Relaxed structures from a DFT study of gaseous PH2Cl; name: chlorophosphine

They can include metastable forms and fragments. An ion may have rearranged or come apart. Learned potentials proposed many of the starting structures.

The neutral form of PH2Cl (1 Cl, 2 H and 1 P atoms, singlet), relaxed in ωB97X-D3(BJ):
4
pbc="F F F"
P -0.484 -0.011 -0.427
H 0.72 -0.614 -0.864
H 0.134 1.25 -0.245
Cl -0.369 -0.625 1.536

The cation of PH2Cl (1 Cl, 2 H and 1 P atoms, charge +1, doublet), relaxed in ωB97X-D3(BJ):
4
pbc="F F F"
P -0.294 -0.034 -0.251
H 0.654 -0.793 -0.959
H -0.069 1.345 -0.405
Cl -0.291 -0.519 1.615

The anion of PH2Cl (1 Cl, 2 H and 1 P atoms, charge -1, doublet), relaxed in ωB97X-D3(BJ):
4
pbc="F F F"
P -0.378 0.831 0.161
H -1.273 -0.256 0.001
H 0.293 0.213 1.245
Cl 1.359 -0.788 -1.406
